Relaxed structures: Fd-3m SrPd2(110) on I41/amd HfSiO4(101)

2 cells of SrPd2(110) on 3 of HfSiO4(101), with [1-10] along [1-1-1]; the film is strained by +2.5% and −2.0% in the plane and −0.1% along its normal. The learned potential PET-MAD placed the film on the substrate, for up to three pairs of terminations. DFT then relaxed up to 6 Å on each side of the interface, with the rest of the substrate held and the rest of the film rigid, and the same atoms of each slab alone.

The interface (30 Hf, 120 O, 40 Pd, 30 Si and 20 Sr atoms), relaxed in r2SCAN+rVV10:
240
Lattice="5.5123 0 0 -0.6751 15.8135 0 0 0 48" pbc="T T F"
O -0.031 1.599 6.601
O 3.131 4.772 6.6
O 1.581 6.87 6.601
O 4.744 10.043 6.6
O 3.194 12.141 6.601
O 0.844 15.314 6.6
Hf 4.502 3.33 6.771
Hf 0.602 8.601 6.771
Hf 2.214 13.872 6.771
O 2.877 2.126 7.06
O 4.489 7.397 7.06
O 0.589 12.668 7.06
Si 0.278 0.205 7.341
Si 1.891 5.476 7.341
Si 3.503 10.747 7.341
O 0.549 4.485 7.418
O 2.162 9.757 7.418
O 3.774 15.028 7.418
Si 2.955 2.187 8.638
Si 4.567 7.458 8.638
Si 0.667 12.729 8.638
O 4.289 3.175 8.784
O 0.389 8.446 8.784
O 2.001 13.717 8.784
O 0.404 0.3 9.02
O 2.016 5.571 9.02
O 3.629 10.842 9.02
O 3.137 0.805 9.448
O 1.688 2.768 9.448
O 4.75 6.077 9.448
O 3.301 8.039 9.448
O 0.85 11.348 9.448
O 4.913 13.31 9.448
Hf 0.305 4.306 9.736
Hf 1.918 9.577 9.736
Hf 3.53 14.848 9.736
Hf 1.39 1.03 10.809
Hf 3.002 6.301 10.809
Hf 4.614 11.572 10.809
O -0.039 2.537 11.159
O 4.026 4.492 11.159
O 1.573 7.808 11.159
O 0.126 9.763 11.159
O 3.186 13.079 11.159
O 1.739 15.034 11.159
O 1.267 5.015 11.422
O 2.879 10.287 11.422
O 4.491 15.558 11.422
O 2.858 2.115 11.912
Si 4.162 3.079 11.932
O 4.47 7.386 11.912
Si 0.262 8.351 11.932
O 0.57 12.657 11.912
Si 1.875 13.622 11.932
Si 1.406 5.118 13.035
Si 3.018 10.39 13.035
Si 4.631 15.661 13.035
O 1.097 0.812 13.054
O 2.71 6.083 13.054
O 4.322 11.354 13.054
O 4.301 3.182 13.545
O 0.401 8.454 13.545
O 2.014 13.725 13.545
O 4.002 0.392 13.832
O 1.545 3.712 13.832
O 0.102 5.663 13.832
O 3.158 8.983 13.832
O 1.714 10.934 13.832
O 4.77 14.255 13.832
Hf 2.55 1.886 14.138
Hf 4.162 7.158 14.138
Hf 0.262 12.429 14.138
Hf 5.306 3.925 15.241
Hf 1.406 9.197 15.241
Hf 3.018 14.468 15.241
O 2.241 0.149 15.547
O 0.798 2.1 15.547
O 3.854 5.42 15.547
O 2.41 7.371 15.547
O -0.046 10.691 15.547
O 4.023 12.642 15.547
O 3.554 2.63 15.833
O 5.167 7.901 15.833
O 1.267 13.172 15.833
Si 0.937 0.693 16.343
O 1.246 5 16.324
Si 2.55 5.965 16.343
O 2.858 10.271 16.324
Si 4.162 11.236 16.343
O 4.47 15.542 16.324
Si 3.693 2.733 17.446
Si -0.207 8.004 17.446
Si 1.406 13.275 17.446
O 4.997 3.697 17.466
O 1.097 8.969 17.466
O 2.71 14.24 17.466
O 1.076 0.797 17.956
O 2.689 6.068 17.956
O 4.301 11.339 17.956
O 3.833 1.326 18.243
O 2.389 3.277 18.243
O -0.067 6.598 18.243
O 4.002 8.548 18.243
O 1.545 11.869 18.243
O 0.102 13.819 18.243
Hf 0.937 4.772 18.549
Hf 2.55 10.043 18.549
Hf 4.162 15.314 18.549
Hf 2.081 1.54 19.652
Hf 3.693 6.811 19.652
Hf -0.207 12.082 19.652
O 0.629 3.034 19.958
O 4.698 4.985 19.958
O 2.241 8.305 19.958
O 0.798 10.256 19.958
O 3.854 13.577 19.958
O 2.41 15.527 19.958
O 0.329 0.244 20.245
O 1.942 5.515 20.245
O 3.554 10.786 20.245
O 3.533 2.614 20.735
O 5.146 7.885 20.735
O 1.246 13.156 20.735
Si 4.837 3.579 20.755
Si 0.937 8.85 20.755
Si 2.55 14.121 20.755
Si 0.469 0.347 21.858
O 1.773 1.312 21.877
Si 2.081 5.618 21.858
O 3.385 6.583 21.877
Si 3.693 10.889 21.858
O 4.997 11.854 21.877
O 4.971 3.668 22.376
O 1.079 8.961 22.359
O 2.676 14.223 22.375
O 4.66 0.893 22.63
O 2.222 4.195 22.619
O 0.764 6.151 22.623
O 3.825 9.479 22.631
O 2.376 11.431 22.645
O -0.088 14.736 22.635
Hf 3.241 2.386 23.005
Hf 4.837 7.674 22.954
Hf 0.931 12.923 23.003
Hf 0.481 4.437 24.007
Hf 2.078 9.706 24.05
Hf 3.667 14.925 24.058
O 3.081 7.855 24.332
O 2.936 0.661 24.404
O 1.513 2.633 24.394
O 4.584 5.94 24.391
O 4.72 13.157 24.437
O 0.654 11.223 24.474
O 0.318 8.466 24.62
O 1.988 13.624 24.718
O 4.33 3.276 24.817
O 0.286 0.247 24.997
O 1.955 5.451 25.043
Si 3.245 6.459 25.148
O 3.556 10.775 25.083
Si 1.604 1.202 25.172
Si 4.842 11.76 25.276
Si 0.463 8.458 26.238
O 1.827 9.365 26.298
Si 1.97 13.664 26.372
Si 4.357 3.257 26.47
O 3.324 14.609 26.535
O 3.323 6.615 26.75
O 1.647 1.297 26.766
O 0.477 6.982 26.808
O 0.168 4.161 26.922
O 4.864 11.822 26.906
O 4.485 1.778 27.034
O 0.64 14.318 26.955
O 4.847 9.209 27.054
Hf 5.508 0.051 27.175
O 3.095 3.968 27.228
O 2.239 12.252 27.188
Hf 1.681 5.562 27.293
Hf 3.318 10.354 27.261
Sr 1.721 2.636 28.788
Sr 4.373 5.391 28.965
Sr 0.731 11.153 28.961
Sr 3.705 13.274 29.01
Pd 2.48 8.248 29.285
Pd 3.035 0.095 29.521
Pd -0.241 8.206 29.552
Pd 0.256 0.119 29.685
Pd 1.511 5.844 30.08
Pd 3.65 10.419 30.202
Pd 4.345 2.189 30.629
Pd 0.98 13.936 30.648
Pd 0.114 4.207 31.821
Pd 2.863 4.181 31.829
Sr 1.177 9.196 31.932
Pd -0.395 12.044 31.892
Sr 3.989 7.101 31.96
Pd 2.379 12.072 31.956
Sr 1.618 1.313 32.062
Sr 3.643 14.973 32.103
Pd 1.328 6.16 33.258
Pd 3.879 10.087 33.28
Pd 4.28 2.267 33.352
Pd 0.938 14.02 33.367
Pd 0.188 0.228 34.71
Pd 2.947 0.222 34.708
Sr 1.421 3.191 34.709
Sr 4.131 5.167 34.709
Pd -0.149 8.135 34.71
Pd 2.61 8.129 34.708
Sr 1.083 11.098 34.709
Sr 3.794 13.074 34.709
Pd 4.237 2.203 36.092
Pd 1.312 6.156 36.093
Pd 3.9 10.109 36.092
Pd 0.975 14.062 36.093
Sr 1.539 1.257 37.471
Pd 0.019 4.18 37.466
Pd 2.775 4.181 37.49
Sr 4.009 7.104 37.47
Sr 1.202 9.164 37.471
Pd -0.318 12.087 37.466
Pd 2.437 12.088 37.49
Sr 3.671 15.011 37.47
Pd 4.247 2.253 38.795
Pd 1.308 6.107 38.797
Pd 3.909 10.16 38.795
Pd 0.97 14.014 38.797
Pd 0.188 0.227 40.043
Pd 2.947 0.228 40.033
Pd -0.149 8.134 40.043
Pd 2.61 8.134 40.033
Sr 1.443 3.004 40.567
Sr 4.112 5.355 40.561
Sr 1.105 10.911 40.567
Sr 3.775 13.262 40.561
Pd 4.238 2.155 41.42
Pd 1.315 6.211 41.42
Pd 3.9 10.062 41.42
Pd 0.978 14.118 41.42

The strained slab of Fd-3m SrPd2(110) alone (40 Pd and 20 Sr atoms), relaxed in r2SCAN+rVV10:
60
Lattice="5.5123 0 0 -0.6751 15.8135 0 0 0 25.6" pbc="T T F"
Sr 1.423 2.902 6.64
Sr 4.132 5.462 6.63
Sr 1.085 10.81 6.642
Sr 3.793 13.37 6.628
Pd 2.945 0.224 6.978
Pd 2.608 8.131 6.978
Pd 0.19 0.225 7.066
Pd -0.148 8.132 7.067
Pd 4.221 2.313 8.062
Pd 1.332 6.04 8.061
Pd 3.882 10.22 8.063
Pd 0.994 13.947 8.06
Pd 2.776 4.177 9.44
Pd 2.438 12.084 9.44
Pd 0.02 4.177 9.456
Pd -0.318 12.084 9.455
Sr 1.552 1.226 9.586
Sr 4.001 7.125 9.584
Sr 1.214 9.132 9.586
Sr 3.663 15.032 9.583
Pd 4.239 2.217 10.875
Pd 1.312 6.136 10.875
Pd 3.901 10.124 10.875
Pd 0.974 14.043 10.875
Pd 0.188 0.225 12.269
Pd 2.947 0.22 12.266
Sr 1.42 3.188 12.268
Sr 4.131 5.164 12.268
Pd -0.15 8.132 12.269
Pd 2.609 8.126 12.266
Sr 1.083 11.095 12.268
Sr 3.793 13.071 12.268
Pd 4.237 2.2 13.651
Pd 1.312 6.153 13.652
Pd 3.899 10.107 13.651
Pd 0.974 14.06 13.652
Sr 1.539 1.255 15.03
Pd 0.019 4.178 15.025
Pd 2.774 4.178 15.049
Sr 4.008 7.101 15.029
Sr 1.201 9.161 15.03
Pd -0.319 12.084 15.025
Pd 2.437 12.085 15.049
Sr 3.67 15.008 15.029
Pd 4.246 2.25 16.354
Pd 1.307 6.104 16.356
Pd 3.909 10.157 16.354
Pd 0.97 14.011 16.356
Pd 0.188 0.224 17.602
Pd 2.946 0.225 17.592
Pd -0.15 8.131 17.602
Pd 2.609 8.132 17.592
Sr 1.442 3.001 18.126
Sr 4.112 5.352 18.12
Sr 1.105 10.908 18.126
Sr 3.774 13.259 18.12
Pd 4.237 2.152 18.979
Pd 1.315 6.208 18.979
Pd 3.9 10.059 18.979
Pd 0.977 14.115 18.979

The interface (30 Hf, 120 O, 40 Pd, 30 Si and 20 Sr atoms), relaxed in r2SCAN+rVV10:
240
Lattice="5.5123 0 0 -0.6751 15.8135 0 0 0 50.4" pbc="T T F"
O -0.031 1.599 7.282
O 3.131 4.772 7.281
O 1.581 6.87 7.282
O 4.744 10.043 7.281
O 3.194 12.141 7.282
O 0.844 15.314 7.281
Hf 4.502 3.33 7.451
Hf 0.602 8.601 7.451
Hf 2.214 13.872 7.451
O 2.877 2.126 7.74
O 4.489 7.397 7.74
O 0.589 12.668 7.74
Si 0.278 0.205 8.022
Si 1.891 5.476 8.022
Si 3.503 10.747 8.022
O 0.549 4.485 8.098
O 2.162 9.757 8.098
O 3.774 15.028 8.098
Si 2.955 2.187 9.318
Si 4.567 7.458 9.318
Si 0.667 12.729 9.318
O 4.289 3.175 9.465
O 0.389 8.446 9.465
O 2.001 13.717 9.465
O 0.404 0.3 9.7
O 2.016 5.571 9.7
O 3.629 10.842 9.7
O 3.137 0.805 10.129
O 1.688 2.768 10.129
O 4.75 6.077 10.129
O 3.301 8.039 10.129
O 0.85 11.348 10.129
O 4.913 13.31 10.129
Hf 0.305 4.306 10.416
Hf 1.918 9.577 10.416
Hf 3.53 14.848 10.416
Hf 1.39 1.03 11.49
Hf 3.002 6.301 11.49
Hf 4.614 11.572 11.49
O -0.039 2.537 11.839
O 4.026 4.492 11.839
O 1.573 7.808 11.839
O 0.126 9.763 11.839
O 3.186 13.079 11.839
O 1.739 15.034 11.839
O 1.267 5.015 12.102
O 2.879 10.287 12.102
O 4.491 15.558 12.102
O 2.858 2.115 12.593
Si 4.162 3.079 12.612
O 4.47 7.386 12.593
Si 0.262 8.351 12.612
O 0.57 12.657 12.593
Si 1.875 13.622 12.612
O 1.097 0.812 13.735
Si 1.406 5.118 13.715
O 2.71 6.083 13.735
Si 3.018 10.39 13.715
O 4.322 11.354 13.735
Si 4.631 15.661 13.715
O 4.301 3.182 14.225
O 0.401 8.454 14.225
O 2.014 13.725 14.225
O 4.002 0.392 14.512
O 1.545 3.712 14.512
O 0.102 5.663 14.512
O 3.158 8.983 14.512
O 1.714 10.934 14.512
O 4.77 14.255 14.512
Hf 2.55 1.886 14.818
Hf 4.162 7.158 14.818
Hf 0.262 12.429 14.818
Hf 5.306 3.925 15.921
Hf 1.406 9.197 15.921
Hf 3.018 14.468 15.921
O 2.241 0.149 16.227
O 0.798 2.1 16.227
O 3.854 5.42 16.227
O 2.41 7.371 16.227
O -0.046 10.691 16.227
O 4.023 12.642 16.227
O 3.554 2.63 16.514
O 5.167 7.901 16.514
O 1.267 13.172 16.514
Si 0.937 0.693 17.024
O 1.246 5 17.004
Si 2.55 5.965 17.024
O 2.858 10.271 17.004
Si 4.162 11.236 17.024
O 4.47 15.542 17.004
Si 3.693 2.733 18.127
O 4.997 3.697 18.146
Si -0.207 8.004 18.127
O 1.097 8.969 18.146
Si 1.406 13.275 18.127
O 2.71 14.24 18.146
O 1.076 0.797 18.637
O 2.689 6.068 18.637
O 4.301 11.339 18.637
O 3.833 1.326 18.923
O 2.389 3.277 18.923
O -0.067 6.598 18.923
O 4.002 8.548 18.923
O 1.545 11.869 18.923
O 0.102 13.819 18.923
Hf 0.937 4.772 19.229
Hf 2.55 10.043 19.229
Hf 4.162 15.314 19.229
Hf 2.081 1.54 20.332
Hf 3.693 6.811 20.332
Hf -0.207 12.082 20.332
O 0.629 3.034 20.639
O 4.698 4.985 20.639
O 2.241 8.305 20.639
O 0.798 10.256 20.639
O 3.854 13.577 20.639
O 2.41 15.527 20.639
O 0.329 0.244 20.925
O 1.942 5.515 20.925
O 3.554 10.786 20.925
O 3.533 2.614 21.416
Si 4.837 3.579 21.435
O 5.146 7.885 21.416
Si 0.937 8.85 21.435
O 1.246 13.156 21.416
Si 2.55 14.121 21.435
Si 0.469 0.347 22.538
Si 2.081 5.618 22.538
Si 3.693 10.889 22.538
O 1.773 1.312 22.558
O 3.385 6.583 22.558
O 4.997 11.854 22.558
O 2.674 14.236 23.041
O 4.981 3.702 23.057
O 1.052 8.902 23.091
O 4.662 0.897 23.305
O 2.232 4.225 23.344
O 0.773 6.177 23.32
O 3.855 9.466 23.292
O 2.4 11.439 23.315
O -0.088 14.745 23.3
Hf 4.794 7.607 23.606
Hf 0.928 12.954 23.634
Hf 3.243 2.384 23.685
Hf 2.131 9.743 24.717
Hf 3.67 14.96 24.73
Hf 0.471 4.404 24.783
O 0.654 11.208 24.964
O 4.634 13.101 24.956
O 2.936 0.68 25.084
O 1.521 2.635 25.1
O 4.565 5.966 25.103
O 3.224 7.928 25.063
O 1.881 13.71 25.342
O 4.309 3.104 25.41
O 0.323 0.245 25.691
O 1.889 5.609 25.761
O 3.599 10.68 25.82
Si 4.868 11.726 25.782
Si 1.623 1.21 25.893
Si 3.242 6.521 25.899
O 0.909 8.83 26.076
O 3.404 14.684 26.947
Si 2.046 13.745 26.974
Si 4.359 3.183 27.069
O 0.15 4.207 27.129
O -0.397 11.975 27.34
O 1.674 1.262 27.499
O 3.277 6.638 27.497
O 3.02 3.879 27.625
O 2.244 12.283 27.594
Si 0.852 8.716 27.698
O 0.881 14.451 27.795
O 4.559 1.781 27.862
Hf -0.629 15.732 27.883
Hf 1.622 5.37 27.977
Hf 3.59 10.93 28.139
O 0.675 7.172 28.165
O 2.173 9.444 28.372
O 5.097 9.507 28.382
Sr 2.817 0.986 29.63
Sr 3.862 7.767 29.552
Sr 0.851 11.589 29.701
Pd 2.966 4.051 29.823
Pd 3.686 12.495 30.237
Pd 4.451 15.011 30.302
Sr 0.203 2.944 31.043
Pd 1.576 5.957 31.01
Pd 1.551 14.182 31.046
Pd 4.462 5.742 31.31
Pd 0.626 0.236 32.428
Pd 2.925 3.934 32.422
Pd 0.193 7.962 32.375
Pd 2.636 11.971 32.484
Sr -0.122 12.869 33.412
Sr 2.941 7.27 33.514
Sr 2.679 15.133 33.555
Pd 4.167 10.024 33.734
Pd 4.53 2.153 33.794
Sr 0.262 5.101 33.848
Pd 1.388 10.013 33.763
Pd 1.762 2.123 33.892
Pd 0.476 0.107 35.133
Pd 3.06 4.138 35.14
Pd 0.111 8.058 35.131
Pd 2.68 12.032 35.143
Sr 3.156 1.142 36.485
Sr 0.354 3.118 36.485
Pd 1.586 6.086 36.486
Pd 4.345 6.08 36.483
Sr 2.818 9.049 36.485
Sr 0.017 11.025 36.485
Pd 1.248 13.993 36.486
Pd 4.007 13.987 36.483
Pd 0.46 0.154 37.868
Pd 3.047 4.107 37.869
Pd 0.123 8.06 37.868
Pd 2.71 12.013 37.869
Sr 0.227 5.085 39.204
Sr 2.944 7.103 39.215
Sr -0.11 12.992 39.204
Sr 2.607 15.01 39.215
Pd 1.75 2.12 39.262
Pd 4.512 2.122 39.282
Pd 1.413 10.027 39.262
Pd 4.175 10.029 39.282
Pd 3.048 4.068 40.555
Pd 2.711 11.974 40.555
Pd 0.455 0.243 40.684
Pd 0.118 8.15 40.684
Pd 1.573 6.101 41.778
Pd 4.342 6.13 41.821
Pd 1.236 14.007 41.778
Pd 4.005 14.037 41.821
Sr 3.114 0.917 42.225
Sr 0.295 3.387 42.22
Sr 2.776 8.824 42.225
Sr -0.043 11.293 42.22
Pd 3.025 4.13 43.166
Pd 2.688 12.037 43.166

The strained slab of Fd-3m SrPd2(110) alone (40 Pd and 20 Sr atoms), relaxed in r2SCAN+rVV10:
60
Lattice="5.5123 0 0 -0.6751 15.8135 0 0 0 26.88" pbc="T T F"
Pd 3.083 4.122 6.745
Pd 2.745 12.029 6.745
Sr 3.166 0.978 7.708
Sr 0.353 3.402 7.7
Sr 2.828 8.885 7.708
Sr 0.015 11.309 7.7
Pd 1.633 6.129 8.138
Pd 4.396 6.147 8.088
Pd 1.296 14.036 8.138
Pd 4.058 14.054 8.088
Pd 0.497 0.287 9.245
Pd 0.159 8.194 9.245
Pd 3.105 4.1 9.36
Pd 2.767 12.007 9.36
Pd 1.797 2.172 10.644
Pd 4.558 2.17 10.629
Pd 1.459 10.079 10.644
Pd 4.22 10.077 10.629
Sr 0.283 5.124 10.701
Sr 2.994 7.148 10.69
Sr -0.055 13.031 10.701
Sr 2.657 15.055 10.69
Pd 0.511 0.213 12.049
Pd 0.173 8.119 12.049
Pd 3.095 4.14 12.071
Pd 2.758 12.047 12.071
Sr 3.205 1.183 13.428
Sr 0.404 3.16 13.428
Pd 1.635 6.128 13.43
Pd 4.394 6.122 13.427
Sr 2.868 9.09 13.428
Sr 0.066 11.067 13.428
Pd 1.298 14.034 13.43
Pd 4.057 14.028 13.427
Pd 0.51 0.195 14.812
Pd 3.097 4.148 14.812
Pd 0.172 8.102 14.812
Pd 2.759 12.055 14.812
Sr 0.277 5.126 16.148
Sr -0.061 13.033 16.148
Pd 1.8 2.162 16.206
Pd 4.561 2.163 16.226
Sr 2.994 7.145 16.158
Pd 1.462 10.068 16.206
Pd 4.224 10.07 16.226
Sr 2.656 15.052 16.158
Pd 3.098 4.109 17.499
Pd 2.76 12.016 17.499
Pd 0.505 0.284 17.627
Pd 0.167 8.191 17.627
Pd 1.623 6.142 18.722
Pd 1.285 14.049 18.722
Pd 4.392 6.171 18.765
Pd 4.054 14.078 18.765
Sr 3.164 0.959 19.168
Sr 0.344 3.428 19.164
Sr 2.826 8.866 19.168
Sr 0.007 11.335 19.164
Pd 3.075 4.172 20.109
Pd 2.737 12.078 20.109

The interface (30 Hf, 120 O, 40 Pd, 30 Si and 20 Sr atoms), relaxed in r2SCAN+rVV10:
240
Lattice="5.5123 0 0 -0.6751 15.8135 0 0 0 48" pbc="T T F"
O -0.031 1.599 6.699
O 3.131 4.772 6.698
O 1.581 6.87 6.699
O 4.744 10.043 6.698
O 3.194 12.141 6.699
O 0.844 15.314 6.698
Hf 4.502 3.33 6.869
Hf 0.602 8.601 6.869
Hf 2.214 13.872 6.869
O 2.877 2.126 7.158
O 4.489 7.397 7.158
O 0.589 12.668 7.158
Si 0.278 0.205 7.439
Si 1.891 5.476 7.439
Si 3.503 10.747 7.439
O 0.549 4.485 7.516
O 2.162 9.757 7.516
O 3.774 15.028 7.516
Si 2.955 2.187 8.736
Si 4.567 7.458 8.736
Si 0.667 12.729 8.736
O 4.289 3.175 8.883
O 0.389 8.446 8.883
O 2.001 13.717 8.883
O 0.404 0.3 9.118
O 2.016 5.571 9.118
O 3.629 10.842 9.118
O 3.137 0.805 9.546
O 1.688 2.768 9.546
O 4.75 6.077 9.546
O 3.301 8.039 9.546
O 0.85 11.348 9.546
O 4.913 13.31 9.546
Hf 0.305 4.306 9.834
Hf 1.918 9.577 9.834
Hf 3.53 14.848 9.834
Hf 1.39 1.03 10.907
Hf 3.002 6.301 10.907
Hf 4.614 11.572 10.907
O -0.039 2.537 11.257
O 4.026 4.492 11.257
O 1.573 7.808 11.257
O 0.126 9.763 11.257
O 3.186 13.079 11.257
O 1.739 15.034 11.257
O 1.267 5.015 11.52
O 2.879 10.287 11.52
O 4.491 15.558 11.52
O 2.858 2.115 12.011
Si 4.162 3.079 12.03
O 4.47 7.386 12.011
Si 0.262 8.351 12.03
O 0.57 12.657 12.011
Si 1.875 13.622 12.03
Si 1.406 5.118 13.133
Si 3.018 10.39 13.133
Si 4.631 15.661 13.133
O 1.097 0.812 13.153
O 2.71 6.083 13.153
O 4.322 11.354 13.153
O 4.301 3.182 13.643
O 0.401 8.454 13.643
O 2.014 13.725 13.643
O 4.002 0.392 13.93
O 1.545 3.712 13.93
O 0.102 5.663 13.93
O 3.158 8.983 13.93
O 1.714 10.934 13.93
O 4.77 14.255 13.93
Hf 2.55 1.886 14.236
Hf 4.162 7.158 14.236
Hf 0.262 12.429 14.236
Hf 5.306 3.925 15.339
Hf 1.406 9.197 15.339
Hf 3.018 14.468 15.339
O 2.241 0.149 15.645
O 0.798 2.1 15.645
O 3.854 5.42 15.645
O 2.41 7.371 15.645
O -0.046 10.691 15.645
O 4.023 12.642 15.645
O 3.554 2.63 15.931
O 5.167 7.901 15.931
O 1.267 13.172 15.931
Si 0.937 0.693 16.442
O 1.246 5 16.422
Si 2.55 5.965 16.442
O 2.858 10.271 16.422
Si 4.162 11.236 16.442
O 4.47 15.542 16.422
Si 3.693 2.733 17.544
Si -0.207 8.004 17.544
Si 1.406 13.275 17.544
O 4.997 3.697 17.564
O 1.097 8.969 17.564
O 2.71 14.24 17.564
O 1.076 0.797 18.055
O 2.689 6.068 18.055
O 4.301 11.339 18.055
O 3.833 1.326 18.341
O 2.389 3.277 18.341
O -0.067 6.598 18.341
O 4.002 8.548 18.341
O 1.545 11.869 18.341
O 0.102 13.819 18.341
Hf 0.937 4.772 18.647
Hf 2.55 10.043 18.647
Hf 4.162 15.314 18.647
Hf 2.081 1.54 19.75
Hf 3.693 6.811 19.75
Hf -0.207 12.082 19.75
O 0.629 3.034 20.056
O 4.698 4.985 20.056
O 2.241 8.305 20.056
O 0.798 10.256 20.056
O 3.854 13.577 20.056
O 2.41 15.527 20.056
O 0.329 0.244 20.343
O 1.942 5.515 20.343
O 3.554 10.786 20.343
O 3.533 2.614 20.833
O 5.146 7.885 20.833
O 1.246 13.156 20.833
Si 4.837 3.579 20.853
Si 0.937 8.85 20.853
Si 2.55 14.121 20.853
Si 0.469 0.347 21.956
O 1.773 1.312 21.975
Si 2.081 5.618 21.956
O 3.385 6.583 21.975
Si 3.693 10.889 21.956
O 4.997 11.854 21.975
O 4.961 3.676 22.463
O 1.075 8.953 22.467
O 2.669 14.211 22.492
O 4.674 0.887 22.744
O 2.206 4.197 22.712
O 0.763 6.155 22.718
O 3.839 9.489 22.746
O 2.379 11.434 22.747
O -0.076 14.741 22.74
Hf 3.224 2.386 23.057
Hf 4.855 7.669 23.061
Hf 0.931 12.927 23.107
Hf 0.449 4.409 24.107
Hf 2.059 9.688 24.158
Hf 3.667 14.941 24.18
O 1.443 2.583 24.398
O 3.129 7.91 24.437
O 2.951 0.658 24.467
O 4.578 5.953 24.476
O 0.596 11.166 24.468
O 4.688 13.14 24.479
O 4.138 3.212 24.785
O 0.402 8.324 24.804
O 1.9 13.642 24.959
O 0.369 0.184 25.145
O 1.985 5.516 25.078
Si 1.649 1.219 25.244
Si 3.275 6.521 25.238
O 3.479 10.817 25.197
Si 4.827 11.739 25.284
O 0.224 4.174 26.318
Si 4.35 3.273 26.411
Si 0.475 8.443 26.445
O 1.778 9.447 26.459
O 3.429 14.751 26.499
Si 2.093 13.768 26.608
O 1.73 1.368 26.831
O 3.3 6.637 26.834
O 4.942 11.806 26.878
O 4.67 9.111 27.045
O 4.566 1.841 27.058
Hf 1.688 5.32 27.151
Hf 0.105 0.195 27.25
O 3.257 4.036 27.318
O 0.671 7.072 27.292
Hf 3.308 10.479 27.342
O 2.41 12.392 27.451
O 0.897 14.495 27.477
Pd 3.236 7.56 28.82
Pd 0.312 11.551 28.832
Pd 2.947 15.569 28.931
Pd 0.846 3.554 28.96
Sr 3.582 4.384 29.844
Sr 0.502 6.931 29.866
Sr 3.085 12.55 30.003
Pd 1.822 9.674 30.078
Pd 4.503 9.663 30.144
Sr 0.351 14.448 30.122
Pd 5.117 1.494 30.261
Pd 2.304 1.629 30.377
Pd 3.264 7.615 31.507
Pd 0.401 11.569 31.53
Pd 0.763 3.694 31.564
Pd 3.039 15.397 31.587
Sr 3.202 10.57 32.841
Sr 0.876 0.649 32.925
Sr 3.576 2.688 32.899
Pd 2.016 5.649 32.89
Pd 4.772 5.643 32.858
Sr 0.488 8.573 32.877
Pd 1.707 13.49 32.925
Pd 4.467 13.488 32.934
Pd 0.74 3.63 34.28
Pd 3.328 7.584 34.28
Pd 0.402 11.537 34.28
Pd 2.99 15.491 34.28
Pd 2.203 1.656 35.665
Pd 4.962 1.65 35.662
Sr 3.436 4.619 35.664
Sr 0.634 6.595 35.664
Pd 1.866 9.563 35.665
Pd 4.625 9.557 35.662
Sr 3.098 12.526 35.664
Sr 0.297 14.502 35.664
Pd 0.742 3.67 37.036
Pd 3.331 7.546 37.036
Pd 0.404 11.576 37.036
Pd 2.993 15.453 37.036
Sr 0.84 0.654 38.333
Sr 3.57 2.652 38.33
Sr 0.502 8.561 38.333
Sr 3.233 10.559 38.33
Pd 2.037 5.609 38.465
Pd 4.793 5.611 38.479
Pd 1.7 13.516 38.465
Pd 4.455 13.518 38.479
Pd 0.732 3.743 39.878
Pd 3.343 7.474 39.884
Pd 0.395 11.65 39.878
Pd 3.006 15.381 39.884
Pd 2.207 1.657 40.861
Pd 4.963 1.655 40.935
Pd 1.87 9.564 40.861
Pd 4.626 9.562 40.935
Sr 3.442 4.321 41.293
Sr 0.635 6.914 41.31
Sr 3.105 12.228 41.293
Sr 0.297 14.821 41.31

The strained slab of Fd-3m SrPd2(110) alone (40 Pd and 20 Sr atoms), relaxed in r2SCAN+rVV10:
60
Lattice="5.5123 0 0 -0.6751 15.8135 0 0 0 25.6" pbc="T T F"
Pd 0.722 3.608 6.61
Pd 3.32 7.617 6.61
Pd 0.384 11.515 6.61
Pd 2.983 15.524 6.61
Sr 3.439 4.463 7.489
Sr 0.603 6.76 7.491
Sr 3.102 12.37 7.489
Sr 0.265 14.667 7.491
Pd 2.189 1.659 7.965
Pd 4.946 1.659 7.972
Pd 1.852 9.566 7.965
Pd 4.608 9.566 7.972
Pd 0.726 3.699 9.237
Pd 3.315 7.526 9.237
Pd 0.389 11.605 9.237
Pd 2.977 15.433 9.237
Sr 0.84 0.631 10.543
Sr 3.538 2.686 10.543
Sr 0.502 8.538 10.543
Sr 3.201 10.593 10.543
Pd 2.02 5.612 10.573
Pd 4.776 5.612 10.559
Pd 1.683 13.519 10.573
Pd 4.439 13.519 10.559
Pd 0.726 3.635 11.949
Pd 3.314 7.588 11.948
Pd 0.388 11.541 11.949
Pd 2.976 15.495 11.948
Pd 2.189 1.661 13.334
Pd 4.949 1.655 13.331
Sr 3.422 4.623 13.333
Sr 0.62 6.6 13.332
Pd 1.852 9.567 13.334
Pd 4.611 9.562 13.331
Sr 3.084 12.53 13.333
Sr 0.283 14.506 13.332
Pd 0.728 3.674 14.704
Pd 3.317 7.551 14.705
Pd 0.39 11.581 14.704
Pd 2.979 15.457 14.705
Sr 0.826 0.659 16.002
Sr 3.556 2.657 15.999
Sr 0.488 8.566 16.002
Sr 3.219 10.564 15.999
Pd 2.023 5.614 16.134
Pd 4.779 5.615 16.148
Pd 1.686 13.521 16.134
Pd 4.441 13.522 16.148
Pd 0.718 3.747 17.547
Pd 0.381 11.654 17.547
Pd 3.329 7.478 17.553
Pd 2.992 15.385 17.553
Pd 2.193 1.662 18.53
Pd 1.856 9.568 18.53
Pd 4.949 1.66 18.604
Pd 4.612 9.567 18.604
Sr 3.428 4.326 18.961
Sr 0.621 6.918 18.979
Sr 3.091 12.233 18.961
Sr 0.283 14.825 18.979
